Relaxed surfaces of SrMoO4 (I41/a)

Miller indices refer to the conventional cell with roughly a = 5.4 Å, c = 12.1 Å. A slab's termination, or an adsorbate's site, needn't be the most stable one. Unless it was free, the lattice is the bulk crystal's, which may come from another functional.

A (211) slab (10 Mo, 40 O and 10 Sr atoms), relaxed in r2SCAN:
60
Lattice="7.1089 0 0 0.9301 10.4037 0 0 0 29.8969" pbc="T T F"
O 5.52 4.995 7.553
Mo 5.174 5.6 9.106
O 3.938 6.928 9.071
O 0.847 0.457 10.031
Sr 3.578 9.129 9.981
O 1.414 3.199 10.082
O 4.335 4.413 10.133
O 6.669 5.951 10.051
O 6.033 8.988 10.342
Sr 2.061 5.558 10.439
O 1.61 8.038 10.939
Mo 0.787 1.894 11.043
O 6.263 2.343 11.641
Mo 7.155 8.573 11.618
Sr 5.768 4.825 12.277
O 1.895 1.547 12.421
O 3.607 6.426 12.397
O 4.236 9.223 12.444
O 1.182 4.503 12.622
O 7.333 10.022 12.635
O 6.56 7.272 12.68
Sr 4.368 1.178 12.902
O 3.826 3.671 13.422
Mo 3.693 7.854 13.442
Mo 2.222 4.147 14.011
O 2.106 8.32 14.07
Sr 0.794 0.441 14.589
O 5.764 1.988 14.835
O 6.428 4.764 14.813
O 4.725 7.494 14.841
O 3.316 0.105 15.006
O 1.613 2.834 15.033
O 2.277 5.611 15.012
Sr 7.247 7.157 15.257
Mo 5.819 3.452 15.836
O 6.865 9.682 15.777
O 4.215 3.928 16.424
Mo 5.279 10.148 16.405
Sr 3.673 6.42 16.945
O 1.481 0.327 17.166
O 6.859 3.095 17.225
O 1.638 7.98 17.211
O 4.434 1.172 17.45
O 6.146 6.051 17.426
O 4.735 8.779 17.403
Sr 2.273 2.773 17.569
O 1.778 5.255 18.206
Mo 1.817 9.429 18.228
Mo 7.254 5.705 18.803
O 7.361 9.964 18.907
Sr 5.98 2.04 19.407
O 2.938 9.014 19.504
O 3.706 3.186 19.714
O 1.373 1.648 19.795
O 6.627 4.399 19.765
O 7.194 7.141 19.816
Sr 5.393 8.873 19.866
Mo 2.867 1.998 20.741
O 4.103 0.67 20.775
O 2.521 2.604 22.293
